Relaxed crystal structures

CaLaO(BO3) (Pnma), relaxed in r2SCAN:
{"group": "Pnma", "cell": {"a": 10.615, "b": 3.789, "c": 10.026}, "sites": [["La", "4c", 0.1292, 0.25, 0.5802], ["Ca", "4c", 0.0763, 0.25, 0.1904], ["B", "4c", 0.1875, 0.25, 0.872], ["O", "4c", 0.0621, 0.25, 0.8328], ["O", "4c", 0.2813, 0.25, 0.7746], ["O", "4c", 0.2179, 0.25, 1.0065], ["O", "4c", -0.0061, 0.25, 0.3927]]}

LaBeO(BO3) (P21/c), relaxed in r2SCAN:
{"group": "P2_1/n", "cell": {"a": 4.5, "b": 6.639, "c": 11.712, "beta": 89.89}, "sites": [["La", "4e", 0.2722, 0.26, -0.0048], ["B", "4e", 0.8309, 0.1309, 0.1907], ["Be", "4e", 0.3276, 0.1258, 0.3028], ["O", "4e", 0.717, 0.0843, 0.0858], ["O", "4e", 0.1342, 0.1591, 0.1971], ["O", "4e", 0.6647, 0.1552, 0.2876], ["O", "4e", 0.2341, 0.0899, 0.426]]}

LaMgO(BO3) (P21/c), relaxed in r2SCAN:
{"group": "P2_1/n", "cell": {"a": 3.935, "b": 6.978, "c": 12.958, "beta": 89.33}, "sites": [["La", "4e", 0.2671, 0.2712, -0.0228], ["B", "4e", 0.8867, 0.0777, 0.1498], ["Mg", "4e", 0.299, -0.0539, 0.2746], ["O", "4e", 0.7551, 0.1091, 0.0542], ["O", "4e", 0.1738, 0.174, 0.1801], ["O", "4e", 0.7173, 0.4238, 0.2907], ["O", "4e", 0.2628, 0.0556, 0.415]]}

LaBeO(BO3) (P3), relaxed in r2SCAN:
{"group": "P3", "cell": {"a": 4.485, "c": 4.356}, "sites": [["B", "1a", 0, 0, 0], ["Be", "1b", "1/3", "2/3", 0.1], ["O", "1b", "1/3", "2/3", 0.4644], ["La", "1c", "2/3", "1/3", 0.5282], ["O", "3d", 0.3049, 0.303, -0.0018]]}

Li3La7(BO3)8 (P1), relaxed in r2SCAN:
{"group": "P1", "cell": {"a": 10.323, "b": 8.136, "c": 5.93, "alpha": 89.17, "beta": 89.04, "gamma": 90.03}, "sites": [["Li", "1a", 0.243, 0.458, 0.807], ["Li", "1a", 0.0005, 0.4598, 0.7834], ["Li", "1a", 0.1106, 0.1472, 0.8236], ["La", "1a", 0.6211, 0.3723, 0.7894], ["La", "1a", 0.1267, 0.0496, 0.3037], ["La", "1a", 0.6233, 0.047, 0.2883], ["La", "1a", 0.3697, 0.546, 0.2878], ["La", "1a", 0.8673, 0.5467, 0.2725], ["La", "1a", 0.3751, 0.8772, 0.781], ["La", "1a", 0.8644, 0.8744, 0.7725], ["B", "1a", 0.1194, 0.7404, 0.9641], ["B", "1a", 0.619, 0.7186, 0.9522], ["B", "1a", 0.1229, 0.6872, 0.4962], ["B", "1a", 0.6208, 0.6965, 0.4477], ["B", "1a", 0.3719, 0.2013, 0.1149], ["B", "1a", 0.8764, 0.1967, 0.0964], ["B", "1a", 0.3749, 0.2211, 0.6212], ["B", "1a", 0.8663, 0.2193, 0.6073], ["O", "1a", 0.1203, 0.9096, 0.9331], ["O", "1a", 0.6202, 0.8865, 0.9403], ["O", "1a", 0.1293, 0.5234, 0.5423], ["O", "1a", 0.621, 0.5296, 0.4303], ["O", "1a", 0.3687, 0.0329, 0.1335], ["O", "1a", 0.869, 0.0291, 0.1244], ["O", "1a", 0.3865, 0.3881, 0.6363], ["O", "1a", 0.8592, 0.3869, 0.6176], ["O", "1a", 0.2355, 0.6591, 0.9795], ["O", "1a", 0.7342, 0.633, 0.9435], ["O", "1a", 0.0029, 0.6581, 0.9644], ["O", "1a", 0.5039, 0.6339, 0.9499], ["O", "1a", 0.2355, 0.7798, 0.4674], ["O", "1a", 0.7363, 0.7814, 0.4424], ["O", "1a", 0.0065, 0.7683, 0.462], ["O", "1a", 0.5064, 0.7825, 0.449], ["O", "1a", 0.2597, 0.2908, 0.1084], ["O", "1a", 0.7626, 0.2866, 0.1166], ["O", "1a", 0.4897, 0.2815, 0.1225], ["O", "1a", 0.9929, 0.2754, 0.0653], ["O", "1a", 0.2588, 0.1388, 0.625], ["O", "1a", 0.7519, 0.1323, 0.6189], ["O", "1a", 0.4879, 0.131, 0.6208], ["O", "1a", 0.9801, 0.1324, 0.6043]]}

BaLaO(BO3) (P-6m2), relaxed in r2SCAN:
{"group": "P-6m2", "cell": {"a": 5.264, "c": 4.61}, "sites": [["Ba", "1a", 0, 0, 0], ["La", "1d", "1/3", "2/3", 0.5], ["O", "1c", "1/3", "2/3", 0], ["B", "1f", "2/3", "1/3", 0.5], ["O", "3k", 0.8177, 0.1823, 0.5]]}

CaLaO(BO3) (P-6m2), relaxed in r2SCAN:
{"group": "P-6m2", "cell": {"a": 5.153, "c": 4.437}, "sites": [["Ca", "1a", 0, 0, 0], ["La", "1d", "1/3", "2/3", 0.5], ["O", "1c", "1/3", "2/3", 0], ["B", "1f", "2/3", "1/3", 0.5], ["O", "3k", 0.8214, 0.1786, 0.5]]}

CaLaO(BO3) (Pmm2), relaxed in r2SCAN:
{"group": "Pmm2", "cell": {"a": 5.489, "b": 3.577, "c": 5.08}, "sites": [["La", "1a", 0, 0, 0], ["O", "1a", 0, 0, 0.4014], ["O", "2f", 0.2884, 0.5, -0.1701], ["B", "1d", 0.5, 0.5, -0.0229], ["O", "1d", 0.5, 0.5, 0.2424], ["Ca", "1c", 0.5, 0, 0.5168]]}
